Relaxed surfaces of ZrWN2 (C2/m)

Miller indices refer to the conventional cell with roughly a = 11.0 Å, b = 3.1 Å, c = 5.5 Å, beta = 109.0°. A slab's termination, or an adsorbate's site, needn't be the most stable one. Unless it was free, the lattice is the bulk crystal's, which may come from another functional.

A (31-1) slab (40 N, 20 W and 20 Zr atoms), relaxed in r2SCAN:
80
Lattice="6.5881 0 0 1.7871 11.7069 0 0 0 26.486" pbc="T T F"
N 6.597 0.069 7.679
Zr 5.192 1.474 8.61
N 3.061 2.263 8.561
N 5.722 3.779 8.587
N 1.792 5.38 8.551
N 7.26 8.168 8.619
N 5.852 11.221 8.604
Zr 1.924 0.226 8.658
W 1.253 3.412 8.668
Zr 2.729 7.403 8.708
W 5.455 9.244 8.687
N 3.331 9.616 8.667
Zr 6.17 6.023 8.753
W 7.859 10.318 8.845
W 3.662 4.35 8.936
N 0.699 1.843 9.792
N 4.879 7.684 9.798
W 1.987 5.214 10.759
W 6.177 11.057 10.76
N 4.824 1.427 10.856
Zr 2.68 2.119 10.938
Zr 6.002 3.446 10.893
N 6.44 5.735 10.901
N 2.418 7.291 10.87
Zr 3.59 9.338 10.901
N 4.031 11.589 10.927
N 3.887 4.182 10.96
Zr 6.851 7.998 10.966
N 8.045 10.04 11.007
W 0.142 0.459 11.176
W 4.322 6.289 11.164
N 1.428 3.765 12.098
N 5.591 9.619 12.116
W 5.08 1.234 13.044
W 2.693 7.099 13.029
N 2.969 1.781 13.243
N 5.545 3.325 13.187
Zr 6.75 5.378 13.191
N 7.157 7.634 13.243
N 3.134 9.18 13.218
Zr 4.346 11.257 13.191
N 0.394 0.237 13.299
Zr 3.38 4.012 13.295
N 4.592 6.089 13.268
Zr 7.564 9.891 13.295
W 0.858 2.327 13.442
W 5.033 8.17 13.457
N 2.135 5.649 14.37
N 6.298 11.504 14.388
W 5.797 3.103 15.31
W 3.404 8.98 15.322
Zr 3.259 1.443 15.548
N 6.269 5.229 15.479
Zr 7.462 7.271 15.52
N 3.838 11.086 15.526
Zr 6.525 0.116 15.593
N 1.115 2.135 15.63
N 3.695 3.68 15.559
Zr 4.136 5.931 15.585
N 5.308 7.978 15.615
N 7.874 9.533 15.585
W 1.549 4.212 15.726
W 5.738 10.055 15.727
N 5.24 1.719 16.694
N 2.847 7.585 16.688
W 4.064 10.918 17.55
W 6.454 4.951 17.641
Zr 1.556 9.246 17.733
W 4.685 0.15 17.818
Zr 4.015 3.336 17.828
N 4.394 5.653 17.819
W 2.271 6.025 17.799
Zr 4.996 7.865 17.778
N 2.878 1.299 17.925
Zr 0.746 2.088 17.876
N 1.874 4.047 17.882
N 7.053 7.1 17.867
N 5.934 9.888 17.935
N 2.004 11.49 17.899
N 5.93 3.493 18.807

A (31-1) slab (20 N, 10 W and 10 Zr atoms), relaxed in r2SCAN with the first 16 atoms held:
40
Lattice="6.3266 0 0 2.4998 6.0954 0 0 0 25.5518" pbc="T T F"
N 3.379 2.738 11.16
W 7.107 5.183 12.094
Zr 1.399 2.194 12.244
N 2.842 0.315 12.26
N 5.805 3.423 12.309
N 6.269 0.435 12.358
Zr 3.886 4.652 12.374
W 4.504 1.663 12.523
N 1.905 4.108 13.457
W 3.133 0.457 14.392
Zr 6.251 3.563 14.541
N 1.368 1.684 14.557
N 4.332 4.792 14.606
N 4.795 1.805 14.655
Zr 8.738 6.021 14.671
W 3.031 3.032 14.82
N 2.05 3.68 7.616
N 5.41 3.687 7.643
N 2.48 0.631 7.659
W 3.667 2.423 7.709
Zr 6.91 1.906 7.804
Zr 6.867 5.32 7.76
W 3.696 5.021 8.013
N 4.893 1.336 8.854
W 2.251 3.823 9.83
N 6.826 5.003 9.934
Zr 2.899 0.774 9.961
N 0.96 2.045 9.961
Zr 5.352 3.282 10.023
N 3.929 5.178 10.038
W 5.972 0.297 10.227
N 6.74 5.48 15.737
W 1.714 1.714 16.722
N 0.265 0.095 16.894
Zr 4.715 1.431 16.915
N 6.286 3.112 16.933
W 7.971 4.325 16.851
Zr 4.788 4.952 16.873
N 3.337 3.235 16.958
N 2.885 0.671 17.866

A (201) slab (16 N, 8 W and 8 Zr atoms), relaxed in r2SCAN with the first 13 atoms held:
32
Lattice="3.0535 0 0 1.5267 9.0538 0 0 0 27.2374" pbc="T T F"
W 3.053 2.534 11.284
N 1.527 1.016 11.397
N 3.053 6.781 12.307
Zr 1.527 8.474 12.253
Zr 1.527 5.087 12.36
N 3.053 3.491 13.216
W 1.527 1.973 13.329
N 3.053 9.041 13.909
W 3.053 7.055 14.489
N 1.527 5.537 14.601
N 1.527 2.247 15.511
Zr 3.053 3.94 15.458
Zr 3.053 0.554 15.564
N 1.527 8.835 7.654
N 3.053 5.522 8.141
W 1.527 7.021 8.219
Zr 1.527 0.6 8.989
N 3.053 2.317 9.077
Zr 1.527 3.963 9.083
W 3.053 6.531 10.147
N 1.527 8.014 10.068
N 3.053 4.536 10.703
N 3.053 7.98 16.42
W 1.527 6.461 16.564
N 1.527 4.478 17.151
W 1.527 2.488 17.68
N 3.053 0.978 17.824
Zr 3.053 8.404 18.601
Zr 3.053 5.067 18.785
N 1.527 6.745 18.805
W 3.053 2.073 19.619
N 1.527 3.498 19.736

A (101) slab (20 N, 10 W and 10 Zr atoms), relaxed in r2SCAN:
40
Lattice="3.0535 0 0 0 13.96 0 0 0 23.9868" pbc="T T F"
N 1.527 0.192 7.617
N 1.527 7.32 7.632
Zr 0 8.977 7.739
N 1.527 10.677 7.709
W 0 1.648 8.043
N 0 3.692 7.953
W 0 5.811 7.951
Zr 0 12.347 8.135
Zr 1.527 3.792 9.612
W 1.527 0.633 9.805
N 0 8.932 9.803
N 1.527 12.517 9.839
N 0 5.401 9.994
Zr 1.527 7.114 10.044
W 1.527 10.454 9.955
N 0 2.077 10.109
Zr 0 12.611 11.598
N 1.527 3.76 11.936
W 0 9.328 11.88
N 1.527 0.348 11.993
N 0 7.328 11.993
W 0 5.329 12.107
N 1.527 10.897 12.051
Zr 0 2.045 12.389
Zr 1.527 7.542 13.942
N 0 12.58 13.878
W 1.527 4.203 14.032
N 0 9.255 13.993
N 1.527 2.139 14.148
W 1.527 0.064 14.182
N 0 5.725 14.183
Zr 1.527 10.864 14.375
Zr 0 2.31 15.852
W 0 13.008 15.944
W 0 8.845 16.035
N 0 10.964 16.034
Zr 0 5.679 16.248
N 1.527 3.98 16.278
N 1.527 0.505 16.37
N 1.527 7.337 16.355

A (110) slab (16 N, 8 W and 8 Zr atoms), relaxed in r2SCAN:
32
Lattice="5.5409 0 0 -1.8453 5.454 0 0 0 26.1532" pbc="T T F"
Zr 1.605 0.816 7.701
N 3.194 2.061 7.919
W -0.646 3.08 8.446
N 3.733 4.721 8.578
N 0.854 4.699 8.658
W 4.287 0.67 9.13
N 0.66 1.757 9.453
Zr 2.3 3.26 9.683
Zr -0.437 5.228 10.46
N 3.086 1.221 10.881
W -0.555 2.196 11.15
N 0.943 3.757 11.608
N 3.708 3.761 11.623
W 2.414 5.322 12.064
N 0.614 0.875 12.364
Zr 2.288 2.352 12.754
Zr -0.438 4.282 13.399
N 3.082 0.305 13.789
W 4.977 1.312 14.089
N 0.907 2.877 14.545
N 3.683 2.873 14.53
W 2.405 4.438 15.003
N -1.236 5.413 15.273
Zr 2.287 1.406 15.694
Zr -0.45 3.374 16.47
N 1.19 4.877 16.701
W 4.95 0.51 17.023
N 0.996 1.935 17.495
N 3.658 1.913 17.576
W 2.496 3.554 17.708
N -1.344 4.573 18.234
Zr 2.091 0.365 18.452
